Relaxed structures from a DFT study of a neutral S atom on Si's site in Cl-covered Si(001)-2×1

They can include metastable forms and reference structures, such as a clean host or a free molecule. Learned potentials proposed many of the starting structures, and made any amorphous part.

A slab (Cl16H32SSi223), relaxed in r2SCAN+rVV10 with the first 64 atoms held:
272
Lattice="15.3748 0 0 0 15.3748 0 0 0 32.5" pbc="T T F"
H 1.133 1.922 6
H 2.711 1.922 6
H 4.977 1.922 6
H 6.554 1.922 6
H 8.82 1.922 6
H 10.398 1.922 6
H 12.664 1.922 6
H 14.242 1.922 6
H 1.133 5.766 6
H 2.711 5.766 6
H 4.977 5.766 6
H 6.554 5.766 6
H 8.82 5.766 6
H 10.398 5.766 6
H 12.664 5.766 6
H 14.242 5.766 6
H 1.133 9.609 6
H 2.711 9.609 6
H 4.977 9.609 6
H 6.554 9.609 6
H 8.82 9.609 6
H 10.398 9.609 6
H 12.664 9.609 6
H 14.242 9.609 6
H 1.133 13.453 6
H 2.711 13.453 6
H 4.977 13.453 6
H 6.554 13.453 6
H 8.82 13.453 6
H 10.398 13.453 6
H 12.664 13.453 6
H 14.242 13.453 6
Si 0 1.922 6.968
Si 3.844 1.922 6.968
Si 7.687 1.922 6.968
Si 11.531 1.922 6.968
Si 0 5.766 6.968
Si 3.844 5.766 6.968
Si 7.687 5.766 6.968
Si 11.531 5.766 6.968
Si 0 9.609 6.968
Si 3.844 9.609 6.968
Si 7.687 9.609 6.968
Si 11.531 9.609 6.968
Si 0 13.453 6.968
Si 3.844 13.453 6.968
Si 7.687 13.453 6.968
Si 11.531 13.453 6.968
Si 0 0 8.327
Si 3.844 0 8.327
Si 7.687 0 8.327
Si 11.531 0 8.327
Si 0 3.844 8.327
Si 3.844 3.844 8.327
Si 7.687 3.844 8.327
Si 11.531 3.844 8.327
Si 0 7.687 8.327
Si 3.844 7.687 8.327
Si 7.687 7.687 8.327
Si 11.531 7.687 8.327
Si 0 11.531 8.327
Si 3.844 11.531 8.327
Si 7.687 11.531 8.327
Si 11.531 11.531 8.327
Si 1.922 0 9.681
Si 5.765 0 9.687
Si 9.609 0 9.681
Si 13.453 0 9.688
Si 1.922 3.844 9.681
Si 5.765 3.844 9.687
Si 9.609 3.844 9.681
Si 13.453 3.843 9.688
Si 1.922 7.687 9.681
Si 5.766 7.687 9.687
Si 9.609 7.687 9.681
Si 13.453 7.687 9.688
Si 1.922 11.531 9.682
Si 5.765 11.531 9.687
Si 9.609 11.531 9.681
Si 13.453 11.531 9.688
Si 1.922 1.923 11.036
Si 5.765 1.922 11.047
Si 9.609 1.922 11.037
Si 13.454 1.921 11.049
Si 1.922 5.765 11.037
Si 5.765 5.765 11.047
Si 9.609 5.765 11.037
Si 13.453 5.765 11.049
Si 1.922 9.609 11.037
Si 5.765 9.609 11.047
Si 9.609 9.609 11.037
Si 13.454 9.609 11.049
Si 1.921 13.453 11.038
Si 5.765 13.453 11.047
Si 9.609 13.453 11.037
Si 13.453 13.453 11.049
Si 0.009 1.922 12.402
Si 3.837 1.923 12.4
Si 7.693 1.922 12.4
Si 11.525 1.923 12.401
Si 0.007 5.765 12.402
Si 3.837 5.766 12.401
Si 7.693 5.765 12.401
Si 11.524 5.766 12.401
Si 0.007 9.608 12.403
Si 3.838 9.609 12.401
Si 7.693 9.608 12.401
Si 11.525 9.609 12.401
Si 0.006 13.453 12.404
Si 3.837 13.453 12.401
Si 7.693 13.453 12.401
Si 11.525 13.454 12.401
Si 0.013 0.002 13.764
Si 3.833 0.002 13.758
Si 7.695 0 13.759
Si 11.521 0.001 13.76
Si 0.01 3.843 13.762
Si 3.834 3.844 13.76
Si 7.696 3.843 13.76
Si 11.52 3.844 13.761
Si 0.011 7.686 13.762
Si 3.834 7.687 13.76
Si 7.696 7.686 13.76
Si 11.521 7.688 13.76
Si 0.011 11.53 13.763
Si 3.835 11.531 13.76
Si 7.696 11.53 13.76
Si 11.522 11.532 13.76
Si 5.763 0.002 15.097
Si 9.607 0.001 15.138
Si 13.453 0.009 15.098
Si 1.923 3.843 15.141
Si 5.765 3.843 15.099
Si 9.607 3.843 15.139
Si 13.452 3.845 15.1
Si 1.924 7.686 15.141
Si 5.765 7.686 15.099
Si 9.608 7.686 15.139
Si 13.452 7.686 15.099
Si 1.926 11.53 15.142
Si 5.765 11.53 15.1
Si 9.609 11.532 15.138
Si 13.453 11.53 15.099
Si 1.927 15.372 15.144
Si 5.764 9.607 16.45
Si 13.451 9.607 16.45
Si 5.766 13.454 16.446
Si 13.464 13.459 16.44
Si 1.92 1.921 16.509
Si 5.762 1.921 16.45
Si 9.605 1.921 16.507
Si 13.443 1.928 16.458
Si 1.923 5.764 16.509
Si 5.764 5.764 16.45
Si 9.606 5.765 16.507
Si 13.451 5.765 16.451
Si 1.926 9.608 16.509
Si 9.608 9.609 16.504
Si 1.937 13.449 16.514
Si 9.608 13.454 16.504
Si 3.871 1.916 17.839
Si 7.654 1.921 17.836
Si 11.548 1.936 17.849
Si 15.339 1.926 17.837
Si 3.875 5.76 17.841
Si 7.654 5.763 17.839
Si 11.557 5.762 17.837
Si 15.344 5.766 17.836
Si 3.878 9.6 17.844
Si 7.657 9.606 17.835
Si 11.557 9.604 17.836
Si 15.346 9.61 17.834
Si 7.653 13.457 17.835
Si 11.57 13.469 17.818
Si 15.354 13.458 17.831
Si 3.89 13.441 17.854
Si 7.642 0.001 19.199
Si 11.576 0.005 19.193
Si 15.335 0.003 19.192
Si 3.877 3.836 19.199
Si 7.635 3.84 19.196
Si 15.318 3.847 19.198
Si 11.539 3.858 19.22
Si 3.888 7.679 19.206
Si 7.643 7.687 19.196
Si 11.562 7.679 19.198
Si 15.334 7.69 19.193
Si 3.915 11.511 19.218
Si 7.641 11.532 19.189
Si 11.598 11.548 19.163
Si 15.351 11.536 19.187
Si 3.895 15.37 19.203
Si 9.628 11.576 20.411
Si 1.924 0 20.463
Si 9.61 0.013 20.462
Si 1.909 3.844 20.465
Si 9.568 3.884 20.506
Si 1.919 7.678 20.47
Si 9.599 7.656 20.477
Si 1.939 11.526 20.466
Si 13.457 0.008 20.636
Si 5.76 3.829 20.638
Si 13.433 3.85 20.64
Si 5.772 7.651 20.648
Si 13.448 7.689 20.629
Si 13.467 11.554 20.617
Si 5.798 11.492 20.685
Si 5.771 15.367 20.656
Si 9.671 9.645 21.695
Si 1.919 1.921 21.79
Si 9.603 1.934 21.789
Si 1.894 5.759 21.801
Si 1.951 9.604 21.794
Si 1.931 13.451 21.788
Si 9.618 13.462 21.783
Si 9.445 5.787 21.89
Si 5.765 1.919 22.048
Si 13.452 1.927 22.031
Si 5.737 5.735 22.043
Si 13.413 5.775 22.027
Si 13.487 9.63 21.991
Si 5.773 13.438 22.045
Si 13.467 13.463 22.028
Si 5.8 9.537 22.088
Si 11.369 5.761 23.233
Si 7.918 9.612 23.222
Si 11.469 9.697 23.205
Si 0.091 1.921 23.277
Si 3.741 1.929 23.283
Si 7.789 1.928 23.286
Si 11.436 1.941 23.269
Si 0.051 5.757 23.266
Si 3.719 5.774 23.294
Si 0.105 9.621 23.256
Si 3.759 9.584 23.32
Si 7.796 13.44 23.275
Si 0.106 13.453 23.276
Si 3.753 13.452 23.282
Si 11.448 13.485 23.267
Si 7.586 5.785 23.554
Si 10.855 7.762 24.357
Si 0.715 0.001 24.491
Si 3.132 0.003 24.493
Si 10.821 0.024 24.488
Si 0.694 3.846 24.491
Si 3.109 3.847 24.499
Si 10.834 3.855 24.499
Si 0.647 7.686 24.465
Si 3.054 7.678 24.525
S 8.614 7.873 24.468
Si 0.723 11.529 24.489
Si 3.142 11.53 24.497
Si 8.438 11.524 24.5
Si 10.849 11.572 24.486
Si 8.405 15.367 24.491
Si 8.432 3.809 24.574
Cl 6.198 6.28 25.213
Cl 11.399 7.743 26.333
Cl 3.837 0 26.426
Cl 11.528 0.012 26.421
Cl 3.78 3.814 26.443
Cl 15.369 3.839 26.427
Cl 11.617 3.878 26.402
Cl 15.231 7.699 26.367
Cl 7.714 11.422 26.42
Cl 0.022 11.522 26.424
Cl 11.591 11.529 26.404
Cl 3.84 11.557 26.434
Cl 7.696 15.287 26.421
Cl 0.006 15.366 26.424
Cl 7.876 3.584 26.542
Cl 3.538 7.742 26.525

A slab (Cl16H32SSi223), relaxed in r2SCAN+rVV10 with the first 64 atoms held:
272
Lattice="15.3748 0 0 0 15.3748 0 0 0 32.5" pbc="T T F"
H 1.133 1.922 6
H 2.711 1.922 6
H 4.977 1.922 6
H 6.554 1.922 6
H 8.82 1.922 6
H 10.398 1.922 6
H 12.664 1.922 6
H 14.242 1.922 6
H 1.133 5.766 6
H 2.711 5.766 6
H 4.977 5.766 6
H 6.554 5.766 6
H 8.82 5.766 6
H 10.398 5.766 6
H 12.664 5.766 6
H 14.242 5.766 6
H 1.133 9.609 6
H 2.711 9.609 6
H 4.977 9.609 6
H 6.554 9.609 6
H 8.82 9.609 6
H 10.398 9.609 6
H 12.664 9.609 6
H 14.242 9.609 6
H 1.133 13.453 6
H 2.711 13.453 6
H 4.977 13.453 6
H 6.554 13.453 6
H 8.82 13.453 6
H 10.398 13.453 6
H 12.664 13.453 6
H 14.242 13.453 6
Si 0 1.922 6.968
Si 3.844 1.922 6.968
Si 7.687 1.922 6.968
Si 11.531 1.922 6.968
Si 0 5.766 6.968
Si 3.844 5.766 6.968
Si 7.687 5.766 6.968
Si 11.531 5.766 6.968
Si 0 9.609 6.968
Si 3.844 9.609 6.968
Si 7.687 9.609 6.968
Si 11.531 9.609 6.968
Si 0 13.453 6.968
Si 3.844 13.453 6.968
Si 7.687 13.453 6.968
Si 11.531 13.453 6.968
Si 0 0 8.327
Si 3.844 0 8.327
Si 7.687 0 8.327
Si 11.531 0 8.327
Si 0 3.844 8.327
Si 3.844 3.844 8.327
Si 7.687 3.844 8.327
Si 11.531 3.844 8.327
Si 0 7.687 8.327
Si 3.844 7.687 8.327
Si 7.687 7.687 8.327
Si 11.531 7.687 8.327
Si 0 11.531 8.327
Si 3.844 11.531 8.327
Si 7.687 11.531 8.327
Si 11.531 11.531 8.327
Si 1.922 -0.001 9.683
Si 5.766 0 9.687
Si 9.61 0 9.681
Si 13.452 0.001 9.685
Si 1.922 3.844 9.683
Si 5.766 3.844 9.687
Si 9.609 3.844 9.681
Si 13.453 3.844 9.687
Si 1.922 7.688 9.683
Si 5.766 7.687 9.687
Si 9.609 7.687 9.681
Si 13.453 7.687 9.687
Si 1.922 11.532 9.683
Si 5.766 11.531 9.687
Si 9.61 11.531 9.681
Si 13.452 11.53 9.685
Si 1.923 1.922 11.039
Si 5.767 1.922 11.047
Si 9.61 1.922 11.037
Si 13.453 1.922 11.047
Si 1.922 5.766 11.039
Si 5.767 5.766 11.048
Si 9.61 5.765 11.038
Si 13.452 5.766 11.047
Si 1.922 9.61 11.039
Si 5.767 9.609 11.047
Si 9.61 9.609 11.037
Si 13.453 9.609 11.047
Si 1.919 13.453 11.041
Si 5.767 13.453 11.047
Si 9.609 13.453 11.037
Si 13.447 13.453 11.042
Si 0.005 1.921 12.402
Si 3.84 1.922 12.401
Si 7.696 1.921 12.402
Si 11.526 1.922 12.402
Si 0.004 5.765 12.402
Si 3.839 5.766 12.402
Si 7.695 5.765 12.402
Si 11.525 5.766 12.402
Si 0.005 9.61 12.402
Si 3.84 9.61 12.401
Si 7.696 9.609 12.402
Si 11.526 9.609 12.402
Si 3.84 13.453 12.4
Si 7.695 13.452 12.401
Si 11.524 13.453 12.402
Si 15.369 13.453 12.396
Si 3.839 -0.001 13.759
Si 7.7 -0.001 13.761
Si 11.521 0.001 13.761
Si 0.008 3.843 13.762
Si 3.838 3.844 13.761
Si 7.699 3.843 13.761
Si 11.523 3.844 13.761
Si 0.008 7.687 13.762
Si 3.838 7.688 13.761
Si 7.699 7.687 13.761
Si 11.522 7.688 13.761
Si 0 11.534 13.757
Si 3.839 11.532 13.759
Si 7.7 11.531 13.761
Si 11.521 11.531 13.761
Si 0.001 15.372 13.757
Si 5.772 0 15.102
Si 9.612 0 15.142
Si 13.447 0.005 15.107
Si 1.923 3.842 15.135
Si 5.77 3.843 15.101
Si 9.612 3.843 15.14
Si 13.451 3.844 15.104
Si 1.923 7.689 15.135
Si 5.77 7.688 15.101
Si 9.611 7.688 15.141
Si 13.451 7.687 15.104
Si 1.917 11.54 15.123
Si 5.771 11.531 15.102
Si 9.611 11.53 15.143
Si 13.447 11.526 15.107
Si 1.918 15.366 15.123
Si 1.913 1.908 16.484
Si 5.769 1.922 16.452
Si 9.61 1.923 16.511
Si 13.442 1.928 16.464
Si 1.929 5.766 16.501
Si 5.769 5.766 16.451
Si 9.612 5.765 16.508
Si 13.453 5.765 16.456
Si 1.913 9.623 16.483
Si 5.769 9.61 16.453
Si 9.61 9.608 16.511
Si 13.442 9.603 16.464
Si 1.935 13.453 16.5
Si 5.777 13.453 16.454
Si 9.615 13.453 16.51
Si 13.457 13.453 16.451
Si 3.858 1.905 17.81
Si 7.664 1.926 17.845
Si 15.348 1.917 17.83
Si 3.877 5.766 17.836
Si 7.664 5.765 17.839
Si 11.56 5.765 17.846
Si 15.353 5.765 17.833
Si 3.857 9.627 17.809
Si 7.664 9.605 17.845
Si 15.348 9.612 17.83
Si 3.887 13.453 17.84
Si 7.668 13.453 17.846
Si 11.567 13.453 17.841
Si 15.359 13.453 17.826
Si 11.548 1.932 17.862
Si 11.548 9.599 17.862
Si 3.904 0.003 19.195
Si 7.657 0.004 19.204
Si 3.876 3.82 19.163
Si 7.641 3.849 19.203
Si 15.338 3.839 19.186
Si 11.56 3.864 19.23
Si 3.875 7.712 19.162
Si 7.641 7.68 19.203
Si 11.559 7.667 19.23
Si 15.337 7.691 19.188
Si 3.904 11.53 19.194
Si 7.657 11.527 19.204
Si 11.585 11.533 19.204
Si 15.349 11.535 19.187
Si 11.585 15.373 19.205
Si 15.348 15.369 19.187
Si 1.937 -0.001 20.458
Si 1.928 3.841 20.453
Si 9.583 3.855 20.516
Si 1.928 7.689 20.454
Si 9.582 7.676 20.516
Si 1.938 11.532 20.458
Si 9.622 11.534 20.476
Si 9.622 15.371 20.476
Si 5.737 3.843 20.598
Si 13.467 3.841 20.639
Si 5.737 7.69 20.597
Si 13.465 7.69 20.64
Si 13.476 11.54 20.634
Si 13.476 15.364 20.635
Si 5.783 0.006 20.652
Si 5.783 11.526 20.652
Si 1.945 1.921 21.782
Si 9.646 1.919 21.805
Si 1.913 5.765 21.776
Si 1.946 9.61 21.782
Si 9.645 9.612 21.806
Si 1.939 13.453 21.786
Si 9.619 13.452 21.807
Si 5.647 5.767 21.874
Si 9.696 5.765 21.886
Si 5.788 1.948 22.026
Si 13.496 1.91 22.02
Si 13.496 5.765 22.02
Si 5.787 9.584 22.026
Si 13.495 9.62 22.02
Si 5.782 13.453 22.038
Si 13.473 13.453 22.04
Si 3.748 5.765 23.229
Si 0.127 1.921 23.277
Si 3.773 1.924 23.27
Si 11.496 1.901 23.272
Si 7.817 1.956 23.276
Si 0.111 5.765 23.279
Si 11.543 5.764 23.343
Si 0.126 9.61 23.276
Si 3.772 9.607 23.271
Si 7.815 9.574 23.276
Si 11.494 9.627 23.272
Si 0.117 13.453 23.279
Si 3.765 13.452 23.276
Si 7.793 13.452 23.297
Si 11.454 13.45 23.284
S 8.017 5.768 23.426
Si 0.738 0 24.492
Si 3.154 0.003 24.487
Si 8.425 0.023 24.493
Si 10.84 -0.001 24.495
Si 0.742 3.845 24.488
Si 8.632 3.767 24.531
Si 10.993 3.808 24.532
Si 3.157 3.854 24.467
Si 0.742 7.686 24.487
Si 3.157 7.676 24.466
Si 10.991 7.721 24.532
Si 8.63 7.762 24.532
Si 0.737 11.531 24.491
Si 3.153 11.528 24.488
Si 8.422 11.506 24.493
Si 10.837 11.528 24.496
Cl 0.031 0.001 26.426
Cl 3.863 0.004 26.421
Cl 7.726 0.039 26.431
Cl 11.54 0.003 26.431
Cl 0.066 3.841 26.434
Cl 3.885 3.861 26.396
Cl 7.77 3.999 26.368
Cl 7.769 7.536 26.37
Cl 0.064 7.69 26.432
Cl 3.882 7.668 26.396
Cl 0.028 11.529 26.425
Cl 3.862 11.528 26.422
Cl 7.721 11.492 26.431
Cl 11.54 11.527 26.431
Cl 11.708 3.822 26.458
Cl 11.706 7.707 26.458

A slab (Cl16H32SSi223), relaxed in r2SCAN+rVV10 with the first 64 atoms held:
272
Lattice="15.3748 0 0 0 15.3748 0 0 0 32.5" pbc="T T F"
H 1.133 1.922 6
H 2.711 1.922 6
H 4.977 1.922 6
H 6.554 1.922 6
H 8.82 1.922 6
H 10.398 1.922 6
H 12.664 1.922 6
H 14.242 1.922 6
H 1.133 5.766 6
H 2.711 5.766 6
H 4.977 5.766 6
H 6.554 5.766 6
H 8.82 5.766 6
H 10.398 5.766 6
H 12.664 5.766 6
H 14.242 5.766 6
H 1.133 9.609 6
H 2.711 9.609 6
H 4.977 9.609 6
H 6.554 9.609 6
H 8.82 9.609 6
H 10.398 9.609 6
H 12.664 9.609 6
H 14.242 9.609 6
H 1.133 13.453 6
H 2.711 13.453 6
H 4.977 13.453 6
H 6.554 13.453 6
H 8.82 13.453 6
H 10.398 13.453 6
H 12.664 13.453 6
H 14.242 13.453 6
Si 0 1.922 6.968
Si 3.844 1.922 6.968
Si 7.687 1.922 6.968
Si 11.531 1.922 6.968
Si 0 5.766 6.968
Si 3.844 5.766 6.968
Si 7.687 5.766 6.968
Si 11.531 5.766 6.968
Si 0 9.609 6.968
Si 3.844 9.609 6.968
Si 7.687 9.609 6.968
Si 11.531 9.609 6.968
Si 0 13.453 6.968
Si 3.844 13.453 6.968
Si 7.687 13.453 6.968
Si 11.531 13.453 6.968
Si 0 0 8.327
Si 3.844 0 8.327
Si 7.687 0 8.327
Si 11.531 0 8.327
Si 0 3.844 8.327
Si 3.844 3.844 8.327
Si 7.687 3.844 8.327
Si 11.531 3.844 8.327
Si 0 7.687 8.327
Si 3.844 7.687 8.327
Si 7.687 7.687 8.327
Si 11.531 7.687 8.327
Si 0 11.531 8.327
Si 3.844 11.531 8.327
Si 7.687 11.531 8.327
Si 11.531 11.531 8.327
Si 1.922 -0.001 9.683
Si 5.766 0 9.687
Si 9.61 0 9.681
Si 13.452 0.001 9.686
Si 1.922 3.844 9.682
Si 5.766 3.844 9.687
Si 9.609 3.844 9.681
Si 13.453 3.844 9.687
Si 1.922 7.687 9.682
Si 5.766 7.687 9.687
Si 9.609 7.687 9.681
Si 13.453 7.687 9.687
Si 1.922 11.532 9.683
Si 5.766 11.531 9.687
Si 9.61 11.531 9.681
Si 13.452 11.53 9.686
Si 1.922 1.922 11.039
Si 5.767 1.922 11.047
Si 9.61 1.922 11.037
Si 13.453 1.922 11.047
Si 1.922 5.766 11.039
Si 5.767 5.766 11.048
Si 9.61 5.766 11.038
Si 13.452 5.766 11.047
Si 1.922 9.609 11.039
Si 5.767 9.609 11.047
Si 9.61 9.609 11.037
Si 13.453 9.609 11.047
Si 1.92 13.453 11.041
Si 5.767 13.453 11.047
Si 9.609 13.453 11.037
Si 13.448 13.453 11.043
Si 0.005 1.922 12.401
Si 3.84 1.922 12.401
Si 7.695 1.922 12.402
Si 11.525 1.922 12.402
Si 0.004 5.765 12.402
Si 3.839 5.766 12.402
Si 7.695 5.765 12.402
Si 11.525 5.766 12.402
Si 0.005 9.609 12.402
Si 3.84 9.609 12.401
Si 7.695 9.609 12.402
Si 11.525 9.609 12.402
Si 3.84 13.453 12.401
Si 7.695 13.453 12.402
Si 11.524 13.453 12.402
Si 15.371 13.453 12.398
Si 3.839 0 13.759
Si 7.7 0 13.761
Si 11.521 0.001 13.761
Si 0.007 3.843 13.761
Si 3.837 3.844 13.76
Si 7.699 3.843 13.761
Si 11.522 3.844 13.761
Si 0.007 7.687 13.761
Si 3.837 7.688 13.76
Si 7.699 7.687 13.761
Si 11.522 7.688 13.761
Si 0.002 11.533 13.758
Si 3.839 11.531 13.759
Si 7.7 11.531 13.761
Si 11.521 11.531 13.761
Si 0.002 15.373 13.758
Si 5.771 0.001 15.101
Si 9.611 0.001 15.142
Si 13.448 0.005 15.105
Si 1.922 3.843 15.135
Si 5.769 3.843 15.1
Si 9.611 3.843 15.141
Si 13.451 3.844 15.104
Si 1.922 7.688 15.135
Si 5.769 7.688 15.101
Si 9.611 7.688 15.141
Si 13.451 7.687 15.104
Si 1.918 11.538 15.125
Si 5.771 11.53 15.102
Si 9.611 11.53 15.142
Si 13.448 11.526 15.105
Si 1.919 15.368 15.125
Si 13.457 13.453 16.449
Si 1.914 1.911 16.487
Si 5.769 1.922 16.453
Si 9.61 1.923 16.511
Si 13.442 1.928 16.463
Si 1.926 5.765 16.501
Si 5.769 5.766 16.45
Si 9.612 5.765 16.509
Si 13.453 5.765 16.456
Si 1.914 9.62 16.487
Si 5.769 9.609 16.453
Si 9.61 9.608 16.511
Si 13.443 9.603 16.463
Si 1.933 13.453 16.5
Si 5.775 13.453 16.452
Si 9.614 13.453 16.509
Si 3.86 1.907 17.814
Si 7.664 1.925 17.846
Si 15.347 1.918 17.831
Si 3.876 5.766 17.834
Si 7.663 5.765 17.839
Si 11.56 5.765 17.847
Si 15.351 5.765 17.834
Si 3.86 9.625 17.813
Si 7.664 9.606 17.846
Si 15.347 9.612 17.831
Si 3.885 13.453 17.839
Si 7.666 13.453 17.843
Si 11.568 13.453 17.837
Si 15.357 13.453 17.826
Si 11.549 1.931 17.861
Si 11.549 9.6 17.86
Si 3.9 0.002 19.195
Si 7.655 0.002 19.203
Si 3.874 3.824 19.165
Si 15.336 3.84 19.188
Si 7.644 3.85 19.204
Si 11.561 3.862 19.228
Si 3.873 7.708 19.164
Si 7.643 7.68 19.203
Si 11.56 7.669 19.228
Si 15.335 7.69 19.189
Si 3.901 11.53 19.194
Si 7.655 11.529 19.203
Si 11.584 11.535 19.201
Si 15.346 11.535 19.187
Si 11.584 15.371 19.201
Si 15.345 15.369 19.187
Si 1.934 -0.001 20.458
Si 1.926 3.841 20.456
Si 9.586 3.85 20.515
Si 1.925 7.69 20.456
Si 9.585 7.68 20.515
Si 1.935 11.533 20.458
Si 9.622 11.54 20.471
Si 9.621 15.366 20.471
Si 5.78 0.002 20.65
Si 5.74 3.833 20.601
Si 13.464 3.841 20.641
Si 5.74 7.699 20.6
Si 13.464 7.69 20.641
Si 5.78 11.529 20.649
Si 13.473 11.541 20.634
Si 13.472 15.364 20.634
Si 1.94 1.92 21.784
Si 9.643 1.911 21.795
Si 1.909 5.765 21.778
Si 1.94 9.611 21.783
Si 9.642 9.621 21.795
Si 1.935 13.453 21.787
Si 9.616 13.452 21.803
Si 5.611 5.767 21.87
Si 9.705 5.765 21.871
Si 5.781 1.939 22.028
Si 13.488 1.909 22.02
Si 13.493 5.765 22.022
Si 5.78 9.592 22.028
Si 13.487 9.621 22.019
Si 5.781 13.453 22.04
Si 13.467 13.453 22.038
Si 3.734 5.765 23.249
Si 0.119 1.919 23.276
Si 3.766 1.921 23.273
Si 7.814 1.935 23.262
Si 11.485 1.897 23.266
Si 0.108 5.765 23.281
Si 11.537 5.764 23.337
Si 0.119 9.612 23.275
Si 3.766 9.609 23.273
Si 7.813 9.594 23.261
Si 11.484 9.632 23.266
Si 0.112 13.453 23.278
Si 3.762 13.452 23.275
Si 7.793 13.452 23.293
Si 11.448 13.451 23.28
S 8.037 5.764 23.399
Si 0.732 -0.001 24.492
Si 3.148 0 24.489
Si 8.422 0.016 24.485
Si 0.732 3.842 24.489
Si 3.147 3.846 24.476
Si 8.61 3.758 24.487
Si 10.971 3.804 24.512
Si 0.731 7.688 24.488
Si 3.146 7.684 24.476
Si 10.969 7.725 24.511
Si 8.608 7.77 24.484
Si 0.732 11.532 24.491
Si 3.148 11.53 24.489
Si 8.42 11.513 24.484
Si 10.832 11.531 24.489
Si 10.834 15.371 24.488
Cl 7.735 3.999 26.319
Cl 7.733 7.527 26.315
Cl 0.025 0.001 26.426
Cl 3.856 0.002 26.423
Cl 7.714 0.039 26.42
Cl 11.539 0.002 26.423
Cl 0.049 3.84 26.432
Cl 11.677 3.821 26.443
Cl 3.867 3.854 26.407
Cl 0.047 7.691 26.43
Cl 3.865 7.675 26.407
Cl 11.671 7.71 26.443
Cl 0.024 11.529 26.425
Cl 3.856 11.529 26.423
Cl 7.711 11.49 26.419
Cl 11.538 11.528 26.423
